Relaxed surfaces of Ta3O6N (Cm)

Miller indices refer to the conventional cell with roughly a = 20.8 Å, b = 3.9 Å, c = 11.9 Å, beta = 120.0°. A slab's termination, or an adsorbate's site, needn't be the most stable one. Unless it was free, the lattice is the bulk crystal's, which may come from another functional.

A (110) slab with NH3 added as an adsorbate (3 H, 13 N, 72 O and 36 Ta atoms), relaxed in r2SCAN with the first 41 atoms held:
124
Lattice="11.389 0 0 -2.731 19.2188 0 0 0 22.4374" pbc="T T F"
O 2.691 14.982 6.071
O 4.408 9.406 6.536
O -2.64 19.025 6.531
O 5.616 6.966 6.761
O -1.439 16.587 6.756
O 1.91 8.312 6.885
O 6.262 17.946 6.868
Ta 8.152 17.2 7.046
O 8.02 1.357 7.113
O 2.999 5.753 7.06
Ta 3.816 7.587 7.054
O 0.946 10.927 7.096
O 7.348 15.366 7.055
O 5.431 0.291 7.262
O 9.758 9.871 7.267
N 4.081 3.092 7.46
Ta 0.287 9.13 7.454
N 8.445 12.682 7.467
Ta 4.622 18.72 7.454
O 1.727 2.096 7.634
O -0.551 7.353 7.634
O 6.097 11.671 7.632
Ta 2.331 4.117 7.729
O 0.452 4.639 7.749
Ta 6.662 13.738 7.716
O 3.823 17.023 7.707
O 4.848 14.218 7.781
Ta 3.009 15.175 7.751
Ta 3.862 1.095 7.877
Ta 8.192 10.714 7.879
Ta 0.66 0.558 8.148
O 8.262 6.461 8.191
N 6.882 9.187 8.17
Ta 4.992 10.163 8.152
N -0.18 18.822 8.17
Ta 10.155 5.624 8.274
O 1.194 16.121 8.253
O 9.178 3.832 8.463
Ta 6.585 7.2 8.483
O 2.118 13.442 8.463
Ta -0.475 16.809 8.483
O 10.389 1.365 8.612
O 3.316 10.959 8.584
Ta 8.607 2.109 8.719
Ta 1.554 11.757 8.677
N 4.344 8.066 8.79
N 8.668 17.673 8.79
O 5.659 5.403 8.878
O -1.385 15.001 8.876
O 6.71 2.764 8.995
O -0.346 12.34 8.997
Ta 5.142 3.666 9.1
Ta 9.476 13.271 9.101
O 4.972 19.165 9.244
O 0.604 9.529 9.257
O 2.806 4.263 9.523
O 7.188 13.857 9.523
O 4.192 1.55 9.66
O 8.514 11.142 9.666
O 10.484 5.907 9.971
O 3.369 15.446 9.968
O 0.837 0.502 10.259
O 5.158 10.166 10.261
O 6.397 7.401 10.462
O -0.627 16.996 10.471
O 8.623 1.844 10.731
O 1.648 11.638 10.7
Ta 4.125 7.994 10.823
Ta 8.479 17.596 10.824
O 2.545 8.889 10.941
O 6.882 18.433 10.991
N 4.952 3.67 11.131
O 3.571 6.273 11.104
N 9.316 13.255 11.146
O 7.954 15.859 11.095
O 5.982 0.585 11.386
Ta 0.687 9.418 11.386
O -1.074 10.21 11.391
Ta 5.043 19.076 11.395
Ta 2.773 4.528 11.641
Ta 7.118 14.146 11.633
Ta 3.519 15.62 11.693
Ta 4.364 1.441 11.788
O 2.484 2.507 11.786
Ta 8.682 11.056 11.795
O 6.814 12.138 11.794
O 9.837 4.182 11.917
O 1.078 5.127 11.939
O 0.148 7.768 11.927
O 5.414 14.778 11.924
O 4.459 17.361 11.894
Ta 1.204 0.849 12.02
Ta 5.507 10.471 12.035
O 8.792 6.976 12.096
O 1.787 16.551 12.135
Ta -0.803 5.983 12.222
Ta 7.034 7.59 12.212
Ta -0.014 17.19 12.216
N 7.474 9.629 12.344
O 2.855 13.908 12.348
N 0.455 19.215 12.341
N 5.086 8.611 12.445
Ta 2.078 12.14 12.414
Ta 9.141 2.546 12.464
N -1.923 18.189 12.455
O 11.038 1.757 12.628
O 3.943 11.402 12.68
Ta 5.627 4.087 12.82
Ta -1.414 13.675 12.838
O 8.351 0.699 12.946
O 7.436 3.376 12.918
O 1.32 10.352 12.899
O 6.284 5.977 12.976
O 0.419 12.957 12.994
O -0.74 15.559 12.975
O 3.737 4.655 13.247
O 8.088 14.265 13.24
O 4.967 2.288 13.367
O 9.296 11.886 13.38
O -0.814 5.816 13.959
N 9.628 3.131 14.616
H 9.975 4.106 14.567
H 10.359 2.563 15.028
H 8.826 3.117 15.235

A (110) slab (12 N, 72 O and 36 Ta atoms), relaxed in r2SCAN with the first 41 atoms held:
120
Lattice="11.389 0 0 -2.731 19.2188 0 0 0 22.4374" pbc="T T F"
O 2.691 14.982 6.071
O 4.408 9.406 6.536
O -2.64 19.025 6.531
O 5.616 6.966 6.761
O -1.439 16.587 6.756
O 1.91 8.312 6.885
O 6.262 17.946 6.868
Ta 8.152 17.2 7.046
O 8.02 1.357 7.113
O 2.999 5.753 7.06
Ta 3.816 7.587 7.054
O 0.946 10.927 7.096
O 7.348 15.366 7.055
O 5.431 0.291 7.262
O 9.758 9.871 7.267
N 4.081 3.092 7.46
Ta 0.287 9.13 7.454
N 8.445 12.682 7.467
Ta 4.622 18.72 7.454
O 1.727 2.096 7.634
O -0.551 7.353 7.634
O 6.097 11.671 7.632
Ta 2.331 4.117 7.729
O 0.452 4.639 7.749
Ta 6.662 13.738 7.716
O 3.823 17.023 7.707
O 4.848 14.218 7.781
Ta 3.009 15.175 7.751
Ta 3.862 1.095 7.877
Ta 8.192 10.714 7.879
Ta 0.66 0.558 8.148
O 8.262 6.461 8.191
N 6.882 9.187 8.17
Ta 4.992 10.163 8.152
N -0.18 18.822 8.17
Ta 10.155 5.624 8.274
O 1.194 16.121 8.253
O 9.178 3.832 8.463
Ta 6.585 7.2 8.483
O 2.118 13.442 8.463
Ta -0.475 16.809 8.483
O 10.382 1.361 8.612
O 3.316 10.961 8.584
Ta 8.605 2.118 8.696
Ta 1.554 11.757 8.677
N 4.344 8.062 8.79
N 8.668 17.68 8.789
O 5.659 5.398 8.881
O -1.386 15.003 8.875
O 6.71 2.759 8.988
O -0.344 12.342 8.998
Ta 5.139 3.663 9.108
Ta 9.476 13.271 9.102
O 4.969 19.176 9.247
O 0.612 9.537 9.253
O 2.819 4.255 9.527
O 7.186 13.858 9.521
O 4.189 1.548 9.659
O 8.516 11.143 9.665
O 10.473 5.869 9.974
O 3.359 15.426 9.972
O 0.821 0.53 10.278
O 5.162 10.158 10.26
O 6.403 7.397 10.461
O -0.64 17.002 10.47
O 8.626 1.903 10.721
O 1.647 11.629 10.701
Ta 4.132 7.987 10.828
Ta 8.466 17.597 10.822
O 2.56 8.894 10.941
O 6.866 18.441 10.965
N 4.989 3.642 11.145
O 3.581 6.263 11.114
N 9.311 13.259 11.145
O 7.937 15.864 11.092
O 5.968 0.556 11.372
Ta 0.694 9.427 11.365
O -1.067 10.22 11.39
Ta 5.012 19.021 11.39
Ta 7.113 14.139 11.634
Ta 2.789 4.521 11.657
Ta 3.502 15.585 11.7
Ta 4.353 1.429 11.794
O 2.484 2.501 11.797
O 0.161 7.769 11.847
Ta 8.682 11.053 11.796
O 6.815 12.134 11.792
O 5.404 14.766 11.919
O 4.45 17.332 11.918
Ta 1.178 0.848 12.049
O 1.103 5.118 11.968
Ta 5.51 10.46 12.036
O 9.855 4.179 12.088
O 8.799 6.972 12.099
O 1.775 16.546 12.125
Ta 7.047 7.575 12.213
Ta -0.022 17.187 12.216
Ta -0.774 6.003 12.275
N 7.478 9.621 12.337
N 0.426 19.212 12.347
Ta 9.121 2.498 12.407
N 5.092 8.602 12.448
Ta 2.071 12.115 12.422
O 2.846 13.897 12.366
N -1.947 18.189 12.454
O 10.986 1.739 12.692
O 3.944 11.397 12.672
Ta 5.655 4.054 12.843
Ta -1.417 13.673 12.839
O 8.34 0.668 12.918
O 6.306 5.938 12.95
O 1.322 10.345 12.903
O 7.478 3.314 13.024
O 0.412 12.954 12.983
O -0.75 15.561 12.975
O 8.081 14.266 13.237
O 3.777 4.631 13.256
O 4.972 2.249 13.368
O 9.29 11.887 13.379
O -0.706 6.064 13.993
